Relaxed point defects in PtGeS (Pca21)

Each is one defect in a periodic cell, named by the atoms that it adds and removes. Nearby atoms may have rearranged, and its site needn't be the most stable one. Unless it was free, the lattice is the bulk crystal's, which may come from another functional.

One S vacancy (Ge24Pt24S23), relaxed in r2SCAN+rVV10:
71
Lattice="5.8763 5.9149 -5.849 -5.8763 -5.9149 -5.849 -23.5053 -5.9149 0" pbc="T T T"
S -14.013 -3.768 -11.045
Ge 0.651 0.816 -9.475
Ge -19.905 -6.687 -9.441
Ge -16.963 -5.143 -9.444
Ge -8.128 -0.782 -9.403
Ge -2.289 -0.772 -9.437
Pt -23.533 -7.383 -8.784
Pt -20.594 -4.426 -8.788
Pt -14.712 -4.43 -8.771
Pt -8.83 -4.43 -8.779
Pt -11.766 -1.477 -8.773
Pt -5.876 -1.493 -8.737
S -18.305 -3.764 -8.135
S -12.417 -3.767 -8.131
S -6.55 -3.772 -8.126
S -3.613 -2.157 -8.113
S -15.358 -2.146 -8.128
S -9.479 -2.149 -8.109
S -0.679 2.164 -8.132
Ge -24.137 -6.668 -6.528
Ge -18.294 -6.69 -6.513
Ge -12.434 -6.685 -6.483
Ge -21.231 -5.128 -6.527
Ge -15.365 -5.131 -6.511
Ge -9.479 -5.12 -6.519
Ge -18.308 -0.811 -6.54
Ge -12.421 -0.779 -6.515
Ge -9.454 0.757 -6.506
Ge -3.609 0.78 -6.523
Ge -6.345 -0.973 -6.282
Pt -20.554 -7.39 -5.851
Pt -17.62 -4.425 -5.851
Pt -11.738 -4.431 -5.852
Pt -5.894 -4.443 -5.887
Pt -14.681 -1.472 -5.852
Pt -2.9 -1.465 -5.885
Pt -11.734 1.477 -5.852
Pt 0.011 1.496 -5.85
Pt 2.945 4.444 -5.86
Pt -14.681 -7.392 -5.841
Pt -8.773 -1.49 -5.831
Pt -5.853 1.454 -5.839
S -25.821 -9.659 -5.21
S -22.847 -8.066 -5.198
S -16.957 -8.048 -5.193
S -19.904 -3.758 -5.206
S -14.027 -3.764 -5.196
S -8.136 -3.757 -5.194
S -11.096 -2.156 -5.196
S -16.963 -2.132 -5.193
S -2.273 2.157 -5.2
S 0.677 3.765 -5.213
Ge -19.895 -6.69 -3.592
Ge -16.96 -5.133 -3.59
Ge -11.098 -5.144 -3.574
Ge -8.152 -0.773 -3.582
Ge -2.275 -0.768 -3.623
Ge -5.204 0.759 -3.6
Ge 0.671 0.787 -3.595
Pt -23.518 -7.39 -2.941
Pt -20.582 -4.432 -2.929
Pt -14.708 -4.435 -2.919
Pt -8.839 -4.428 -2.929
Pt -11.777 -1.487 -2.923
Pt -5.912 -1.471 -2.918
S -18.301 -3.767 -2.276
S -12.43 -3.784 -2.257
S -9.495 -2.15 -2.271
S -15.367 -2.145 -2.277
S -3.627 -2.14 -2.336
Ge -21.255 -5.128 -0.675
